Relaxed structures: Fm-3m CaO(100) on Immm Na2PtO2(001)

6 cells of CaO(100) on 5 of Na2PtO2(001), with [01-3] along [2-10]; the film is strained by +3.5% and −0.2% in the plane and −0.5% along its normal. The learned potential PET-MAD placed the film on the substrate, for up to three pairs of terminations. DFT then relaxed up to 6 Å on each side of the interface, with the rest of the substrate held and the rest of the film rigid, and the same atoms of each slab alone.

The interface (48 Ca, 40 Na, 88 O and 20 Pt atoms), relaxed in r2SCAN+rVV10:
196
Lattice="-6.2719 4.5388 0 -3.1359 -9.0776 0 0 0 50.4" pbc="T T F"
Na -3.137 -9.068 7.145
Na -6.273 -4.529 7.145
Na -3.137 -4.529 7.145
Na -6.273 0.01 7.145
Na -3.137 0.01 7.145
O -6.267 -6.799 7.316
O -3.131 -6.799 7.316
O -6.267 -2.261 7.316
O -3.131 -2.26 7.316
O -6.267 2.278 7.316
Pt -4.7 -6.809 8.616
Pt -7.836 -2.27 8.616
Pt -4.7 -2.27 8.616
Pt -1.564 -2.27 8.616
Pt -4.7 2.269 8.616
O -6.267 -6.806 9.948
O -3.131 -6.806 9.948
O -6.267 -2.268 9.948
O -3.131 -2.268 9.948
O -6.267 2.271 9.948
Na -6.275 -4.538 10.333
Na -3.139 -4.538 10.333
Na -6.275 0.001 10.333
Na -3.139 0.001 10.333
Na -0.003 0.001 10.333
Na -4.698 -6.809 11.681
Na -7.834 -2.27 11.681
Na -4.698 -2.27 11.681
Na -1.562 -2.27 11.681
Na -4.698 2.269 11.681
O -7.84 -4.539 12.036
O -4.704 -4.539 12.036
O -1.568 -4.539 12.036
O -4.704 0 12.036
O -1.568 0 12.036
Pt -6.272 -4.539 13.36
Pt -3.136 -4.539 13.36
Pt -6.272 0 13.36
Pt -3.136 0 13.36
Pt 0 0 13.36
O -7.84 -4.539 14.685
O -4.704 -4.539 14.685
O -1.568 -4.539 14.685
O -4.704 0 14.685
O -1.568 0 14.685
Na -4.704 -6.808 15.006
Na -7.84 -2.269 15.006
Na -4.704 -2.269 15.006
Na -1.568 -2.269 15.006
Na -4.704 2.269 15.006
Na -6.272 -4.539 16.39
Na -3.136 -4.539 16.39
Na -6.272 0 16.39
Na -3.136 0 16.39
Na 0 0 16.39
O -3.136 -6.808 16.711
O -6.272 -2.269 16.711
O -3.136 -2.269 16.711
O -6.272 2.269 16.711
O -3.136 2.269 16.711
Pt -4.704 -6.808 18.036
Pt -7.84 -2.269 18.036
Pt -4.704 -2.269 18.036
Pt -1.568 -2.269 18.036
Pt -4.704 2.269 18.036
O -6.27 -2.272 19.349
O -3.139 -6.817 19.352
O -3.132 -2.252 19.355
O -6.271 2.277 19.36
O -3.137 2.257 19.357
Na -6.3 -4.55 19.673
Na -3.132 -4.528 19.652
Na -6.236 0.001 19.681
Na -3.117 0.002 19.74
Na -0.019 -0.002 19.736
Na -7.836 -2.277 20.984
Na -4.702 -6.773 21.071
Na -4.702 -2.278 21.065
Na -1.563 -2.248 21.083
Na -4.701 2.236 21.076
O -4.737 -4.519 21.327
O -7.796 0.01 21.349
O -7.887 -4.591 21.472
O -4.671 -0.05 21.466
O -1.555 0.071 21.537
Pt -3.132 -4.495 22.63
Pt -6.257 -4.54 22.715
Pt -6.287 -0.027 22.74
Pt -3.143 0.033 22.834
Pt -3.128 -9.051 22.863
Na -7.851 -2.268 23.86
O -1.639 -4.479 23.975
O -4.646 -4.426 23.963
O -7.735 -4.591 24.113
O -4.759 -0.147 24.106
O -1.58 0.199 24.166
Na -4.522 -6.568 24.322
Na -5.102 -2.359 24.344
Na -1.968 -2.102 24.312
Na -4.647 2.107 24.293
Ca -6.719 -5.066 26.503
O -4.165 -6.076 26.61
Ca -3.392 -3.819 26.591
O -5.856 -2.825 26.567
O -2.639 -1.565 26.601
Ca -5.062 -0.537 26.572
Ca -1.819 0.717 26.57
O -4.281 1.729 26.607
O -8.968 -4.441 26.835
Ca -8.154 -2.159 26.821
O -7.346 0.11 26.842
Ca -6.586 2.365 26.836
Ca -4.292 -5.975 28.977
O -6.569 -5.174 28.976
O -3.488 -3.715 28.976
Ca -5.77 -2.924 28.975
Ca -2.714 -1.435 28.99
O -4.986 -0.646 28.992
O -1.921 0.826 28.996
Ca -4.192 1.628 28.985
Ca -8.941 -4.44 29.069
O -8.15 -2.173 29.056
Ca -7.364 0.092 29.072
O -6.589 2.366 29.064
O -4.238 -5.958 31.387
Ca -6.59 -5.202 31.387
O -8.942 -4.445 31.387
Ca -3.454 -3.689 31.387
O -5.806 -2.932 31.387
Ca -8.158 -2.176 31.387
O -2.67 -1.419 31.387
Ca -5.022 -0.663 31.387
O -7.374 0.094 31.387
Ca -1.887 0.85 31.387
O -4.239 1.607 31.387
Ca -6.59 2.363 31.387
Ca -4.238 -5.958 33.771
O -6.59 -5.202 33.771
Ca -8.942 -4.445 33.771
O -3.454 -3.689 33.771
Ca -5.806 -2.932 33.771
O -8.158 -2.176 33.771
Ca -2.67 -1.419 33.771
O -5.022 -0.663 33.771
Ca -7.374 0.094 33.771
O -1.887 0.85 33.771
Ca -4.239 1.607 33.771
O -6.59 2.363 33.771
O -4.238 -5.958 36.155
Ca -6.59 -5.202 36.155
O -8.942 -4.445 36.155
Ca -3.454 -3.689 36.155
O -5.806 -2.932 36.155
Ca -8.158 -2.176 36.155
O -2.67 -1.419 36.155
Ca -5.022 -0.663 36.155
O -7.374 0.094 36.155
Ca -1.887 0.85 36.155
O -4.239 1.607 36.155
Ca -6.59 2.363 36.155
Ca -4.238 -5.958 38.538
O -6.59 -5.202 38.538
Ca -8.942 -4.445 38.538
O -3.454 -3.689 38.538
Ca -5.806 -2.932 38.538
O -8.158 -2.176 38.538
Ca -2.67 -1.419 38.538
O -5.022 -0.663 38.538
Ca -7.374 0.094 38.538
O -1.887 0.85 38.538
Ca -4.239 1.607 38.538
O -6.59 2.363 38.538
O -4.241 -5.958 40.906
Ca -6.588 -5.203 40.914
O -8.945 -4.445 40.906
Ca -3.452 -3.69 40.914
O -5.809 -2.932 40.906
Ca -8.156 -2.177 40.914
O -2.673 -1.419 40.906
Ca -5.02 -0.664 40.914
O -7.377 0.094 40.906
Ca -1.884 0.849 40.914
O -4.241 1.607 40.906
Ca -6.588 2.362 40.914
O -6.591 -5.204 43.23
O -3.456 -3.691 43.23
O -8.159 -2.178 43.23
O -5.024 -0.665 43.23
O -1.888 0.848 43.23
O -6.591 2.361 43.23
Ca -4.237 -5.961 43.256
Ca -8.941 -4.448 43.256
Ca -5.805 -2.935 43.256
Ca -2.669 -1.422 43.256
Ca -7.373 0.091 43.256
Ca -4.237 1.604 43.256

The strained slab of Fm-3m CaO(100) alone (48 Ca and 48 O atoms), relaxed in r2SCAN+rVV10:
96
Lattice="-6.2719 4.5388 0 -3.1359 -9.0776 0 0 0 30.24" pbc="T T F"
Ca -6.584 -5.197 6.837
Ca -3.448 -3.684 6.837
Ca -8.152 -2.171 6.837
Ca -5.016 -0.658 6.837
Ca -1.88 0.855 6.837
Ca -6.584 2.368 6.837
O -4.233 -5.953 6.855
O -8.937 -4.44 6.855
O -5.801 -2.927 6.855
O -2.665 -1.414 6.855
O -7.369 0.099 6.855
O -4.233 1.612 6.855
Ca -4.232 -5.953 9.175
O -6.585 -5.196 9.165
Ca -8.936 -4.44 9.175
O -3.449 -3.683 9.165
Ca -5.8 -2.927 9.175
O -8.153 -2.17 9.165
Ca -2.664 -1.414 9.175
O -5.017 -0.657 9.165
Ca -7.368 0.099 9.175
O -1.881 0.856 9.165
Ca -4.232 1.612 9.175
O -6.585 2.369 9.165
O -4.233 -5.952 11.545
Ca -6.585 -5.195 11.545
O -8.937 -4.439 11.545
Ca -3.449 -3.683 11.545
O -5.801 -2.926 11.545
Ca -8.153 -2.17 11.545
O -2.665 -1.413 11.545
Ca -5.017 -0.657 11.545
O -7.369 0.1 11.545
Ca -1.881 0.856 11.545
O -4.233 1.613 11.545
Ca -6.585 2.369 11.545
Ca -4.233 -5.952 13.929
O -6.585 -5.195 13.929
Ca -8.937 -4.439 13.929
O -3.449 -3.683 13.929
Ca -5.801 -2.926 13.929
O -8.153 -2.17 13.929
Ca -2.665 -1.413 13.929
O -5.017 -0.657 13.929
Ca -7.369 0.1 13.929
O -1.881 0.856 13.929
Ca -4.233 1.613 13.929
O -6.585 2.369 13.929
O -4.233 -5.952 16.312
Ca -6.585 -5.195 16.312
O -8.937 -4.439 16.312
Ca -3.449 -3.683 16.312
O -5.801 -2.926 16.312
Ca -8.153 -2.17 16.312
O -2.665 -1.413 16.312
Ca -5.017 -0.657 16.312
O -7.369 0.1 16.312
Ca -1.881 0.856 16.312
O -4.233 1.613 16.312
Ca -6.585 2.369 16.312
Ca -4.233 -5.952 18.696
O -6.585 -5.195 18.696
Ca -8.937 -4.439 18.696
O -3.449 -3.683 18.696
Ca -5.801 -2.926 18.696
O -8.153 -2.17 18.696
Ca -2.665 -1.413 18.696
O -5.017 -0.657 18.696
Ca -7.369 0.1 18.696
O -1.881 0.856 18.696
Ca -4.233 1.613 18.696
O -6.585 2.369 18.696
O -4.236 -5.952 21.064
Ca -6.582 -5.197 21.071
O -8.939 -4.439 21.064
Ca -3.446 -3.684 21.071
O -5.803 -2.926 21.064
Ca -8.15 -2.171 21.071
O -2.668 -1.413 21.064
Ca -5.014 -0.658 21.071
O -7.371 0.1 21.064
Ca -1.878 0.855 21.071
O -4.236 1.613 21.064
Ca -6.582 2.368 21.071
Ca -4.231 -5.955 23.414
O -6.586 -5.198 23.388
Ca -8.935 -4.442 23.414
O -3.45 -3.685 23.388
Ca -5.799 -2.929 23.414
O -8.154 -2.172 23.388
Ca -2.663 -1.416 23.414
O -5.018 -0.659 23.388
Ca -7.367 0.097 23.414
O -1.882 0.854 23.388
Ca -4.231 1.61 23.414
O -6.586 2.367 23.388
